Relaxed point defects in AlMg4Ag2In2LiS10 (C2)

Each is one defect in a periodic cell, named by the atoms that it adds and removes. Nearby atoms may have rearranged, and its site needn't be the most stable one. Unless it was free, the lattice is the bulk crystal's, which may come from another functional.

One interstitial Mg atom (Ag6Al3In6Li3Mg13S30, charge +2), relaxed in r2SCAN:
61
Lattice="6.2644 8.6255 -0.0193 6.2644 -8.6255 -0.0193 -0.3391 0 -12.6619" pbc="T T T"
S 7.731 -4.131 -12.192
S 1.464 -1.224 -12.119
S 7.715 1.653 -12.141
Mg 9.713 -2.858 -11.537
Mg 3.495 0.051 -11.502
Mg 9.678 2.947 -11.458
S 5.324 -7.223 -10.978
S 5.322 -1.533 -10.944
S 5.339 4.264 -10.945
Ag 7.341 5.731 -10.264
Ag 7.306 -5.713 -10.248
Ag 7.213 0.056 -10.213
S 9.102 -1.558 -9.581
S 2.966 1.402 -9.565
S 9.192 4.233 -9.462
In 10.943 -0.073 -9.127
In 4.856 -2.943 -8.888
In 4.87 2.835 -8.901
S 6.717 -4.341 -8.241
S 6.718 1.442 -8.184
S 6.681 7.304 -8.23
Mg 2.51 -0.031 -7.719
Mg 8.531 -2.905 -7.61
Mg 8.514 2.889 -7.555
S 4.249 -1.476 -6.997
S 10.453 1.331 -7.031
S 4.184 4.324 -7.047
Mg 6.095 -8.603 -6.351
Li 6.093 -5.577 -6.35
Li 6.095 -0.001 -6.352
Li 6.095 5.601 -6.356
S 7.94 -1.475 -5.708
S 1.738 1.332 -5.673
S 8.006 4.325 -5.66
Mg 3.677 2.89 -5.15
Mg 3.659 -2.905 -5.095
Mg 9.68 -0.032 -4.985
S 5.472 -4.342 -4.459
S 5.471 1.441 -4.518
S 5.509 7.303 -4.473
In 7.334 -2.943 -3.817
In 7.319 2.836 -3.806
In 1.246 -0.074 -3.578
S 2.999 4.233 -3.243
S 3.087 -1.559 -3.124
S 9.222 1.402 -3.14
Ag 4.882 -5.717 -2.452
Ag 4.974 0.054 -2.488
Ag 4.848 5.728 -2.434
S 6.87 -1.534 -1.759
S 6.853 4.262 -1.759
S 6.868 -7.224 -1.726
Mg 2.478 -2.859 -1.168
Mg 8.697 0.051 -1.202
Mg 2.515 2.948 -1.247
S 10.728 -1.223 -0.584
S 4.477 1.653 -0.562
S 4.46 -4.13 -0.512
Al 6.266 -8.621 -0.021
Al 6.266 -2.882 -0.021
Al 6.265 2.898 -0.02

One interstitial Mg atom (Ag6Al3In6Li3Mg13S30, charge +1, atomic moments summing to 0.6 μB), loosely relaxed in r2SCAN:
61
Lattice="6.2644 8.6255 -0.0193 6.2644 -8.6255 -0.0193 -0.3391 0 -12.6619" pbc="T T T"
S 7.737 -4.109 -12.199
S 1.454 -1.223 -12.127
S 7.711 1.661 -12.124
Mg 9.71 -2.848 -11.515
Mg 3.486 0.044 -11.526
Mg 9.698 2.948 -11.47
S 5.348 -7.176 -11.042
S 5.316 -1.531 -10.951
S 5.342 4.263 -10.946
Ag 7.317 -5.714 -10.265
Ag 7.227 0.044 -10.201
Ag 7.34 5.748 -10.243
S 9.05 -1.609 -9.562
S 2.983 1.394 -9.589
S 9.196 4.223 -9.464
In 10.92 -0.043 -9.115
In 4.863 -2.953 -8.891
In 4.865 2.837 -8.896
S 6.705 -4.371 -8.237
S 6.72 1.454 -8.182
S 6.707 7.248 -8.183
Mg 2.501 -0.059 -7.753
Mg 8.512 -2.927 -7.595
Mg 8.542 2.874 -7.541
S 4.269 -1.476 -7.005
S 4.188 4.324 -7.041
S 10.426 1.361 -6.891
Mg 6.091 -8.606 -6.356
Li 6.098 0.008 -6.35
Li 6.082 -5.601 -6.347
Li 6.094 5.611 -6.334
S 1.749 1.377 -5.824
S 7.931 -1.477 -5.694
S 8.005 4.323 -5.66
Mg 3.646 2.872 -5.168
Mg 3.675 -2.92 -5.106
Mg 9.693 -0.051 -4.948
S 5.488 -4.355 -4.459
S 5.463 1.449 -4.519
S 5.504 7.282 -4.491
In 7.337 -2.951 -3.81
In 7.322 2.834 -3.809
In 1.297 -0.016 -3.608
S 3.001 4.224 -3.244
S 3.123 -1.606 -3.137
S 9.206 1.396 -3.111
Ag 4.959 0.038 -2.5
Ag 4.851 5.751 -2.457
Ag 4.876 -5.719 -2.448
S 6.879 -1.525 -1.759
S 6.848 4.264 -1.759
S 6.849 -7.185 -1.686
Mg 2.472 -2.846 -1.181
Mg 8.706 0.05 -1.173
Mg 2.494 2.947 -1.241
S 10.731 -1.227 -0.572
S 4.475 1.656 -0.576
S 4.451 -4.109 -0.516
Al 6.263 -8.588 -0.027
Al 6.263 -2.877 -0.027
Al 6.262 2.9 -0.023

One interstitial Al atom (Ag6Al4In6Li3Mg12S30, charge +3), loosely relaxed in r2SCAN:
61
Lattice="6.2644 8.6255 -0.0193 6.2644 -8.6255 -0.0193 -0.3391 0 -12.6619" pbc="T T T"
S 7.717 1.614 -12.211
S 7.71 -4.095 -12.123
S 1.441 -1.221 -12.125
Mg 9.696 2.877 -11.555
Mg 9.758 -2.823 -11.533
Mg 3.397 0.07 -11.433
S 5.327 -1.464 -10.98
S 5.327 -7.241 -10.946
S 5.312 4.215 -10.949
Ag 7.385 -5.852 -10.366
Ag 7.329 0.042 -10.266
Ag 7.198 5.804 -10.235
S 9.232 -1.481 -9.587
S 9.082 4.178 -9.595
S 2.936 1.354 -9.42
In 4.641 -2.963 -9.177
In 11.153 -0.069 -8.933
In 4.871 2.817 -8.892
S 6.71 1.392 -8.256
S 6.744 7.173 -8.178
S 6.636 -4.139 -8.124
Mg 8.802 -2.921 -7.757
Mg 8.516 2.827 -7.621
Mg 2.216 0.047 -7.525
S 10.441 1.433 -7.093
S 4.292 -1.619 -6.994
S 4.246 4.262 -6.988
Li 6.079 -5.957 -6.352
Al 6.083 -2.871 -6.354
Li 6.085 0.201 -6.356
Li 6.08 5.74 -6.356
S 7.874 -1.623 -5.722
S 7.92 4.265 -5.731
S 1.724 1.435 -5.618
Mg 9.952 0.043 -5.187
Mg 3.646 2.833 -5.092
Mg 3.361 -2.913 -4.963
S 5.519 -4.14 -4.589
S 5.453 1.396 -4.46
S 5.424 7.173 -4.529
In 1.017 -0.069 -3.778
In 7.294 2.822 -3.825
In 7.516 -2.964 -3.54
S 9.226 1.354 -3.296
S 2.938 -1.48 -3.126
S 3.074 4.175 -3.114
Ag 4.95 5.802 -2.475
Ag 4.839 0.047 -2.45
Ag 4.769 -5.867 -2.317
S 6.838 -7.242 -1.765
S 6.846 4.216 -1.767
S 6.833 -1.468 -1.731
Mg 8.762 0.071 -1.282
Mg 2.404 -2.826 -1.186
Mg 2.466 2.879 -1.151
S 4.45 -4.095 -0.583
S 10.721 -1.216 -0.59
S 4.444 1.613 -0.503
Al 6.252 -8.608 -0.025
Al 6.25 -2.87 -0.022
Al 6.25 2.864 -0.027

One interstitial Al atom (Ag6Al4In6Li3Mg12S30, charge +2, atomic moments summing to 0.6 μB), loosely relaxed in r2SCAN:
61
Lattice="6.2644 8.6255 -0.0193 6.2644 -8.6255 -0.0193 -0.3391 0 -12.6619" pbc="T T T"
Al 12.187 0 -12.695
S 7.716 -4.117 -12.159
S 7.726 1.597 -12.239
S 1.435 -1.23 -12.062
Mg 9.717 2.848 -11.569
Mg 9.743 -2.845 -11.529
Mg 3.435 0.067 -11.457
S 5.405 -1.382 -11.177
S 5.346 -7.262 -10.94
S 5.306 4.197 -10.948
Ag 7.371 -5.807 -10.321
Ag 7.346 0.035 -10.248
Ag 7.248 5.734 -10.184
S 9.249 -1.497 -9.583
S 9.054 4.039 -9.617
S 2.923 1.342 -9.429
In 4.295 -2.64 -9.206
In 11.169 -0.089 -8.922
In 4.871 2.782 -8.896
S 6.491 -4.003 -8.181
S 6.696 1.355 -8.214
S 6.764 7.162 -8.167
Mg 8.707 -2.984 -7.8
Mg 8.521 2.807 -7.615
Mg 2.309 -0.029 -7.513
S 10.461 1.423 -7.091
S 4.225 4.26 -7.019
S 4.278 -1.405 -6.56
Li 6.118 -5.892 -6.466
Al 6.01 -2.783 -6.391
Li 6.101 5.706 -6.363
Li 6.119 0.223 -6.262
S 7.903 -1.618 -5.769
S 7.986 4.272 -5.7
S 1.711 1.424 -5.65
Mg 9.948 0.013 -5.215
Mg 3.643 2.813 -5.133
Mg 3.41 -2.91 -4.817
S 5.56 -4.167 -4.621
S 5.431 7.156 -4.54
S 5.467 1.443 -4.411
In 1.018 -0.071 -3.801
In 7.325 2.842 -3.806
In 7.549 -2.985 -3.625
S 9.23 1.321 -3.309
S 3.103 4.159 -3.153
S 2.888 -1.477 -3.006
Ag 4.96 5.803 -2.477
Ag 4.764 -5.866 -2.372
Ag 4.838 0.023 -2.445
S 6.828 -7.265 -1.771
S 6.866 -1.504 -1.82
S 6.853 4.22 -1.742
Mg 8.753 0.04 -1.295
Mg 2.454 2.877 -1.193
Mg 2.403 -2.849 -1.092
S 4.467 -4.123 -0.607
S 10.726 -1.232 -0.582
S 4.432 1.635 -0.529
Al 6.27 -2.87 -0.083
Al 6.252 2.848 -0.022

One interstitial In atom (Ag6Al3In7Li3Mg12S30, charge +3), relaxed in r2SCAN:
61
Lattice="6.2644 8.6255 -0.0193 6.2644 -8.6255 -0.0193 -0.3391 0 -12.6619" pbc="T T T"
S 7.657 1.601 -12.252
S 7.692 -4.155 -12.247
S 1.439 -1.253 -12.224
Mg 9.746 -2.771 -11.572
Mg 3.429 0.009 -11.626
Mg 9.583 2.921 -11.602
S 5.293 4.261 -11.078
S 5.282 -7.259 -10.994
S 5.283 -1.51 -11.009
In 7.136 -5.69 -10.365
Ag 7.205 0.088 -10.277
Ag 7.245 5.784 -10.313
S 9.111 -1.472 -9.647
S 2.804 1.454 -9.625
S 9.062 4.164 -9.604
In 4.528 -2.857 -9.025
In 4.935 2.964 -8.997
In 10.996 -0.111 -8.852
S 6.564 -4.276 -8.402
S 6.595 1.425 -8.264
S 6.643 7.158 -8.304
Mg 8.496 -2.725 -7.679
Mg 2.189 -0.111 -7.556
Mg 8.454 2.842 -7.622
Ag 2.197 2.911 -7.471
S 4.159 -1.427 -7.103
S 10.382 1.45 -7.092
S 4.157 4.4 -7.086
Li 6.028 0.011 -6.383
Li 6.137 5.801 -6.363
Li 5.957 -5.892 -6.236
S 7.932 -1.387 -5.769
S 7.961 4.337 -5.77
S 1.756 1.372 -5.619
Mg 3.601 -2.894 -5.175
Mg 9.849 0.005 -5.169
Mg 3.72 2.873 -5.024
S 5.478 -4.275 -4.603
S 5.423 7.191 -4.574
S 5.515 1.424 -4.525
In 7.345 -2.911 -3.923
In 7.378 2.836 -3.904
In 1.035 -0.177 -3.76
S 9.274 -4.297 -3.251
S 9.271 1.396 -3.271
S 3.017 -1.513 -3.24
Ag 4.893 -5.679 -2.618
Ag 4.917 0.016 -2.535
Ag 4.938 5.836 -2.514
S 6.82 -7.248 -1.837
S 6.859 -1.555 -1.81
S 6.831 4.241 -1.848
Mg 8.687 0.067 -1.36
Mg 2.473 2.872 -1.422
Mg 2.437 -2.854 -1.321
S 4.42 -4.148 -0.617
S 10.691 -1.172 -0.614
S 4.414 1.641 -0.615
Al 6.154 -2.855 -0.114
Al 0.009 -0.005 -0.119
Al 6.235 2.873 -0.148

One interstitial In atom (Ag6Al3In7Li3Mg12S30, charge +1), loosely relaxed in r2SCAN:
61
Lattice="6.2644 8.6255 -0.0193 6.2644 -8.6255 -0.0193 -0.3391 0 -12.6619" pbc="T T T"
S 1.579 -1.137 -12.309
S 7.766 -4.102 -12.182
S 7.755 1.629 -12.163
Mg 9.75 -2.843 -11.46
Mg 9.716 2.972 -11.533
Mg 3.534 0.099 -11.449
S 5.335 -7.167 -11.042
S 5.363 -1.507 -10.956
S 5.368 4.245 -10.971
Ag 7.435 5.759 -10.601
Ag 7.325 -5.702 -10.221
Ag 7.334 0.024 -10.202
S 2.956 -4.385 -9.494
S 9.251 -1.524 -9.487
S 3.028 1.475 -9.525
In 11.019 0.111 -8.991
In 4.861 -2.906 -8.899
In 4.928 2.85 -8.809
S 0.629 -0.997 -8.694
S 6.714 -4.294 -8.229
S 6.737 1.362 -8.161
In 6.634 5.273 -7.839
Mg 8.495 -2.839 -7.552
Mg 2.422 0.141 -7.586
Mg 8.563 2.803 -7.562
S 4.172 -1.441 -7.028
S 10.497 1.458 -7.017
S 4 4.235 -6.871
Li 6.127 -5.726 -6.382
Li 6.077 -0.028 -6.303
S 8.012 -1.375 -5.666
S 1.675 1.405 -5.661
S 8.124 4.208 -5.528
Mg 9.984 -0.062 -5.153
Mg 3.743 -2.892 -5.108
Li 5.72 4.813 -5.092
Mg 3.517 2.744 -4.989
S 5.583 7.122 -4.613
S 5.587 -4.303 -4.518
S 5.551 1.53 -4.508
In 7.443 -2.915 -3.826
In 1.158 -0.124 -3.807
In 7.542 2.64 -3.678
S 3.111 -1.491 -3.23
S 3.105 4.285 -3.157
S 9.449 1.242 -3.141
Ag 4.99 -5.677 -2.518
Ag 4.993 0.078 -2.528
Ag 5.03 5.861 -2.486
S 6.913 -7.262 -1.825
S 6.908 -1.508 -1.767
S 6.941 4.218 -1.774
Mg 2.545 -2.816 -1.305
Mg 8.791 -0.014 -1.183
Mg 2.51 2.928 -1.23
S 4.498 -4.092 -0.574
S 4.507 1.648 -0.568
S 10.802 -1.264 -0.527
Al 6.301 -2.858 -0.034
Al 0.045 0.054 -0.043
Al 6.299 2.881 -0.031

One interstitial In atom (Ag6Al3In7Li3Mg12S30, charge +2, atomic moments summing to 0.6 μB), loosely relaxed in r2SCAN:
61
Lattice="6.2644 8.6255 -0.0193 6.2644 -8.6255 -0.0193 -0.3391 0 -12.6619" pbc="T T T"
S 7.781 -4.1 -12.281
S 1.551 -1.215 -12.236
S 7.76 1.665 -12.207
Mg 3.533 0.063 -11.519
Mg 9.729 2.98 -11.529
Mg 9.725 -2.861 -11.44
S 5.381 -7.147 -11.049
S 5.374 -1.518 -10.993
S 5.376 4.253 -10.998
Ag 7.407 5.696 -10.419
Ag 7.34 -5.619 -10.284
Ag 7.276 0.08 -10.242
S 2.969 1.438 -9.594
S 2.964 -4.393 -9.489
S 9.19 -1.473 -9.535
In 10.992 0.122 -9.059
In 4.897 2.81 -8.976
In 4.867 -2.911 -8.924
S 6.783 7.461 -8.646
S 6.735 -4.294 -8.248
S 6.73 1.458 -8.206
Mg 2.398 0.063 -7.688
Mg 8.495 -2.808 -7.624
Mg 8.6 2.834 -7.605
S 4.207 -1.417 -7.058
S 10.504 1.428 -7.04
S 4.15 4.309 -7.047
In 6.365 5.785 -6.798
Li 6.113 -5.739 -6.431
Li 6.087 0.051 -6.342
S 1.67 1.357 -5.751
S 8.016 -1.368 -5.715
S 8.155 4.199 -5.555
Mg 10 -0.096 -5.198
Mg 3.515 2.748 -5.191
Mg 3.796 -2.879 -5.146
S 5.596 7.023 -4.552
S 5.607 -4.327 -4.546
S 5.594 1.661 -4.537
Li 5.61 4.391 -4.241
In 7.434 -2.897 -3.871
In 1.221 -0.111 -3.826
In 7.712 2.564 -3.694
S 3.137 4.269 -3.294
S 3.14 -1.502 -3.247
S 9.563 1.15 -3.138
Ag 5.014 0.128 -2.622
Ag 5.036 -5.675 -2.52
Ag 4.84 5.906 -2.284
S 6.92 4.216 -1.868
S 6.945 -7.291 -1.848
S 6.894 -1.498 -1.82
Mg 2.532 -2.816 -1.304
Mg 2.543 2.926 -1.318
Mg 8.768 -0.027 -1.17
S 4.491 -4.103 -0.602
S 4.513 1.646 -0.615
S 10.784 -1.207 -0.432
Al 6.294 -2.863 -0.083
Al 6.295 2.892 -0.079
Al 0.093 0.05 -0.03

S in place of one Li atom (Ag6Al3In6Li2Mg12S31, charge +1), loosely relaxed in r2SCAN:
60
Lattice="6.2644 8.6255 -0.0193 6.2644 -8.6255 -0.0193 -0.3391 0 -12.6619" pbc="T T T"
Al 5.92 2.868 -12.673
S 7.72 -4.13 -12.208
S 7.728 1.625 -12.154
S 1.463 -1.247 -12.127
Mg 9.703 -2.89 -11.499
Mg 3.453 0.04 -11.457
Mg 9.711 2.905 -11.482
S 5.285 -7.327 -10.951
S 5.322 -1.533 -10.91
S 5.302 4.198 -10.916
Ag 7.374 -5.876 -10.471
Ag 7.253 0.068 -10.201
Ag 7.172 5.828 -10.206
S 9.086 4.254 -9.559
S 9.034 -1.652 -9.51
S 2.906 1.321 -9.469
In 11.017 -0.263 -9.069
In 4.602 -2.843 -8.874
In 4.791 2.791 -8.851
S 6.5 -4.494 -8.416
S 6.703 1.453 -8.175
S 6.634 7.175 -8.151
Mg 8.385 3.039 -7.59
Mg 8.463 -2.993 -7.503
Mg 2.203 0.008 -7.526
S 10.407 1.493 -7.29
S 6.066 -6.181 -7.106
S 4.166 -1.392 -6.988
S 4.144 4.291 -6.998
Li 6.107 0.013 -6.323
Li 6.049 5.723 -6.299
S 8.063 -1.376 -5.721
S 8.026 4.396 -5.633
S 1.911 1.358 -5.529
Mg 9.964 0.02 -5.079
Mg 3.707 -2.843 -5.038
Mg 3.718 2.893 -5.027
S 5.61 -4.177 -4.541
S 5.563 1.461 -4.47
S 5.53 7.232 -4.496
In 7.421 -2.831 -3.778
In 7.424 2.842 -3.799
In 1.16 -0.095 -3.711
S 9.356 1.418 -3.198
S 3.051 4.306 -3.163
S 3.059 -1.525 -3.095
Ag 4.995 -5.579 -2.597
Ag 4.939 0.067 -2.482
Ag 4.972 5.815 -2.487
S 6.847 -7.26 -1.742
S 6.89 -1.461 -1.702
S 6.88 4.228 -1.731
Mg 8.778 0.075 -1.251
Mg 2.476 2.914 -1.277
Mg 2.486 -2.862 -1.18
S 4.482 -4.14 -0.523
S 10.721 -1.265 -0.536
S 4.448 1.636 -0.52
Al 6.259 -2.865 -0.02
Al 6.265 8.605 -0.042

S in place of one Li atom (Ag6Al3In6Li2Mg12S31, charge +3), loosely relaxed in r2SCAN:
60
Lattice="6.2644 8.6255 -0.0193 6.2644 -8.6255 -0.0193 -0.3391 0 -12.6619" pbc="T T T"
S 7.701 1.591 -12.212
S 7.718 -4.122 -12.099
S 1.452 -1.273 -12.123
Mg 9.673 2.864 -11.556
Mg 9.732 -2.835 -11.463
Mg 3.43 0.049 -11.489
S 5.325 -7.275 -10.984
S 5.34 -1.505 -10.971
S 5.301 4.197 -10.927
Ag 7.357 -5.835 -10.322
Ag 7.275 0.09 -10.228
Ag 7.121 5.833 -10.18
S 9.062 4.237 -9.629
S 9.143 -1.498 -9.481
S 2.92 1.316 -9.471
In 11.18 -0.17 -9.083
In 4.519 -2.804 -9.02
In 4.827 2.78 -8.874
S 6.495 -4.446 -8.308
S 6.724 1.422 -8.182
S 6.695 7.185 -8.116
Mg 8.378 3.04 -7.634
Mg 8.647 -2.883 -7.539
Mg 2.327 -0.043 -7.542
S 10.58 1.715 -7.16
S 4.25 -1.478 -7.019
S 4.172 4.257 -7.003
S 5.949 -5.606 -6.682
Li 6.118 0.007 -6.335
Li 6.028 5.703 -6.303
S 8.027 -1.419 -5.716
S 7.965 4.352 -5.67
S 1.901 1.328 -5.592
Mg 3.565 -2.851 -5.11
Mg 3.731 2.839 -5.05
Mg 9.942 -0.034 -5.014
S 5.45 -4.337 -4.488
S 5.547 1.392 -4.462
S 5.518 7.192 -4.495
In 7.461 -2.913 -3.831
In 1.153 -0.121 -3.75
In 7.373 2.826 -3.808
S 9.321 1.416 -3.209
S 3.016 4.225 -3.17
S 3.078 -1.535 -3.14
Ag 4.985 -5.705 -2.459
Ag 4.915 5.783 -2.49
Ag 4.945 0.041 -2.441
S 6.881 -7.29 -1.757
S 6.874 -1.556 -1.788
S 6.848 4.228 -1.76
Mg 8.746 0.027 -1.293
Mg 2.446 -2.856 -1.218
Mg 2.466 2.918 -1.205
S 4.479 -4.14 -0.577
S 10.712 -1.262 -0.554
S 4.439 1.636 -0.536
Al 6.268 8.583 -0.06
Al 6.271 -2.889 -0.042
Al 6.248 2.869 -0.033

S in place of one Li atom (Ag6Al3In6Li2Mg12S31, charge -1), loosely relaxed in r2SCAN:
60
Lattice="6.2644 8.6255 -0.0193 6.2644 -8.6255 -0.0193 -0.3391 0 -12.6619" pbc="T T T"
Al 5.941 -2.854 -12.665
Al 5.96 2.895 -12.678
S 7.762 -4.094 -12.188
S 1.487 -1.22 -12.2
S 7.733 1.653 -12.071
Mg 9.733 -2.792 -11.486
Mg 3.468 0.061 -11.454
Mg 9.736 2.963 -11.456
S 5.354 -7.229 -11.061
S 5.319 4.272 -10.976
S 5.338 -1.486 -10.949
Ag 7.236 -5.644 -10.209
Ag 7.207 5.901 -10.22
Ag 7.278 0.009 -10.099
S 2.854 -4.26 -9.566
S 9.26 -1.457 -9.547
S 2.887 1.398 -9.527
In 4.816 -2.907 -8.865
In 11.147 0.083 -8.901
In 4.768 2.879 -8.897
S 6.735 -4.2 -8.245
S 6.67 1.571 -8.235
S 6.696 7.266 -8.18
Mg 8.569 -2.789 -7.575
Mg 2.295 0.052 -7.554
Mg 8.647 2.904 -7.65
S 4.862 -6.454 -7.444
S 4.212 -1.379 -7.018
S 4.196 4.376 -7.018
S 9.612 0.773 -6.782
Li 6.177 0.036 -6.382
Li 6.139 5.743 -6.376
S 1.8 1.485 -5.669
S 8.078 4.332 -5.718
S 7.972 -1.507 -5.549
Mg 3.744 -2.893 -5.129
Mg 3.689 2.877 -5.128
Mg 9.914 -0.28 -4.679
S 5.502 -4.406 -4.569
S 5.564 1.474 -4.517
S 5.664 7.117 -4.436
In 1.255 -0.031 -3.869
In 7.487 2.796 -3.89
In 7.307 -3.075 -3.788
S 3.12 -1.518 -3.192
S 3.06 4.227 -3.169
S 9.315 1.369 -3.019
Ag 5.005 -5.664 -2.495
Ag 5.006 0.062 -2.517
Ag 4.974 5.728 -2.456
S 6.932 -7.268 -1.817
S 6.941 4.196 -1.772
S 6.893 -1.538 -1.745
Mg 2.509 -2.825 -1.263
Mg 2.513 2.917 -1.226
Mg 8.7 0.042 -1.12
S 10.745 -1.234 -0.589
S 4.487 -4.102 -0.532
S 4.504 1.635 -0.539
Al 0.027 0.027 -0.075

S in place of one Li atom (Ag6Al3In6Li2Mg12S31, charge +2, atomic moments summing to 0.7 μB), relaxed in r2SCAN:
60
Lattice="6.2644 8.6255 -0.0193 6.2644 -8.6255 -0.0193 -0.3391 0 -12.6619" pbc="T T T"
S 7.723 1.607 -12.196
S 7.718 -4.137 -12.128
S 1.462 -1.274 -12.128
Mg 9.721 -2.859 -11.484
Mg 3.435 0.047 -11.483
Mg 9.692 2.884 -11.52
S 5.307 -7.309 -10.982
S 5.337 -1.5 -10.957
S 5.293 4.19 -10.927
Ag 7.346 -5.868 -10.354
Ag 7.275 0.083 -10.224
Ag 7.12 5.835 -10.194
S 9.062 4.253 -9.61
S 9.109 -1.562 -9.494
S 2.905 1.298 -9.465
In 11.133 -0.209 -9.073
In 4.539 -2.8 -8.984
In 4.794 2.777 -8.873
S 6.448 -4.461 -8.358
S 6.691 1.426 -8.192
S 6.681 7.174 -8.123
Mg 8.358 3.029 -7.641
Mg 8.581 -2.931 -7.533
Mg 2.282 -0.023 -7.504
S 10.453 1.61 -7.272
S 4.222 -1.45 -7.002
S 4.161 4.263 -7.003
S 5.759 -5.608 -6.763
Li 6.121 0.002 -6.337
Li 6.043 5.701 -6.295
S 8.054 -1.406 -5.722
S 8.008 4.359 -5.664
S 1.875 1.369 -5.577
Mg 3.635 -2.857 -5.078
Mg 9.973 -0.005 -5.078
Mg 3.719 2.833 -5.047
S 5.565 1.415 -4.479
S 5.533 7.211 -4.501
S 5.519 -4.227 -4.372
In 7.498 -2.871 -3.797
In 1.181 -0.105 -3.767
In 7.398 2.826 -3.817
S 9.343 1.406 -3.228
S 3.06 4.246 -3.161
S 3.074 -1.539 -3.124
Ag 4.953 0.043 -2.474
Ag 4.964 5.796 -2.498
Ag 4.995 -5.722 -2.442
S 6.899 -7.298 -1.753
S 6.904 -1.513 -1.75
S 6.877 4.218 -1.756
Mg 8.777 0.052 -1.282
Mg 2.473 -2.865 -1.207
Mg 2.483 2.914 -1.226
S 10.724 -1.27 -0.555
S 4.489 -4.136 -0.543
S 4.455 1.627 -0.537
Al 6.277 8.581 -0.059
Al 6.278 -2.875 -0.032
Al 6.258 2.865 -0.029

S in place of one Ag atom (Ag5Al3In6Li3Mg12S31, charge +1), loosely relaxed in r2SCAN:
60
Lattice="6.2644 8.6255 -0.0193 6.2644 -8.6255 -0.0193 -0.3391 0 -12.6619" pbc="T T T"
Al 5.87 -2.893 -12.677
Al 12.15 -0.025 -12.694
S 7.68 -4.151 -12.17
S 1.412 -1.301 -12.179
S 7.68 1.808 -12.154
Mg 3.433 -0.055 -11.515
Mg 9.572 -2.791 -11.424
Mg 9.784 2.962 -11.415
S 5.322 -1.523 -10.977
S 5.235 4.292 -10.958
S 5.304 -7.314 -10.91
Ag 7.248 -5.748 -10.211
Ag 7.256 5.805 -10.202
S 7.818 0.631 -10.062
S 2.926 -4.322 -9.494
S 2.867 1.273 -9.549
S 9.133 -1.5 -9.367
In 4.65 2.815 -9.014
In 4.865 -2.883 -8.916
In 11.1 -0.046 -8.821
S 6.829 1.521 -8.432
S 6.677 -4.344 -8.208
S 6.688 7.166 -8.177
Mg 2.279 -0.051 -7.551
Mg 8.688 2.976 -7.565
Mg 8.526 -2.995 -7.501
S 4.238 4.22 -7.057
S 4.234 -1.408 -7.031
S 10.447 1.436 -6.967
Li 6.183 -0.132 -6.381
Li 6.106 -5.778 -6.333
Li 6.091 5.731 -6.332
S 8.061 -1.481 -5.654
S 1.738 1.42 -5.672
S 8.024 4.355 -5.685
Mg 3.694 -2.857 -5.113
Mg 9.926 -0.024 -5.055
Mg 3.653 2.803 -5.108
S 5.569 1.424 -4.637
S 5.507 -4.313 -4.508
S 5.496 7.161 -4.467
In 7.39 2.824 -3.858
In 7.383 -2.965 -3.799
In 1.118 -0.086 -3.812
S 3.04 -1.506 -3.182
S 3.023 4.193 -3.187
S 9.245 1.361 -3.143
Ag 4.959 0.077 -2.598
Ag 4.93 -5.735 -2.533
Ag 4.843 5.819 -2.446
S 6.826 -7.315 -1.76
S 6.829 -1.54 -1.759
S 6.817 4.223 -1.79
Mg 2.461 -2.867 -1.262
Mg 8.654 0.03 -1.222
Mg 2.411 2.89 -1.24
S 4.437 -4.163 -0.564
S 4.415 1.6 -0.573
S 10.634 -1.232 -0.496
Al 6.108 2.953 -0.056

S in place of one Mg atom (Ag6Al3In6Li3Mg11S31, charge +2), loosely relaxed in r2SCAN:
60
Lattice="6.2644 8.6255 -0.0193 6.2644 -8.6255 -0.0193 -0.3391 0 -12.6619" pbc="T T T"
S 7.758 -4.099 -12.166
S 7.731 1.589 -12.158
S 1.473 -1.236 -12.124
Mg 3.5 0.032 -11.552
Mg 9.766 -2.833 -11.507
Mg 9.717 2.87 -11.52
S 5.379 -1.489 -10.958
S 5.4 -7.226 -10.937
S 5.343 4.217 -10.929
Ag 7.345 5.696 -10.352
Ag 7.414 -0.007 -10.173
Ag 7.324 -5.568 -10.149
S 2.898 1.427 -9.66
S 9.345 -1.526 -9.493
S 9.136 4.149 -9.522
In 4.778 -3.017 -9.084
In 11.092 0.083 -8.92
In 4.825 2.806 -8.868
S 6.645 -4.198 -8.155
S 6.662 1.378 -8.209
S 6.94 7.195 -8.205
Mg 8.556 -2.83 -7.569
S 2.23 -0.211 -7.617
Mg 8.522 2.772 -7.567
S 3.864 -1.449 -7.12
S 10.503 1.441 -7.003
S 4.17 4.317 -7.031
Li 6.085 -5.725 -6.343
Li 6.056 0.06 -6.309
Li 6.063 5.567 -6.169
S 7.949 -1.376 -5.708
S 7.983 4.238 -5.686
S 1.685 1.473 -5.553
Mg 9.893 -0.026 -5.109
Mg 3.658 2.878 -5.098
Mg 3.52 -2.964 -4.966
S 5.482 -4.246 -4.539
S 5.459 1.432 -4.462
S 5.488 7.181 -4.529
In 7.372 -2.893 -3.845
In 7.363 2.763 -3.789
In 1.059 -0.068 -3.732
S 9.267 -4.35 -3.232
S 9.309 1.375 -3.2
S 2.992 -1.487 -3.144
Ag 4.911 -5.648 -2.522
Ag 4.914 0.03 -2.451
Ag 4.933 5.779 -2.499
S 6.873 -1.513 -1.769
S 6.876 4.224 -1.755
S 6.85 -7.236 -1.739
Mg 8.752 0.036 -1.266
Mg 2.475 2.946 -1.26
Mg 2.472 -2.848 -1.216
S 10.75 -1.233 -0.566
S 4.463 1.669 -0.559
S 4.471 -4.111 -0.515
Al 6.274 -8.61 -0.024
Al 6.29 -2.871 -0.048
Al 6.29 2.867 -0.023
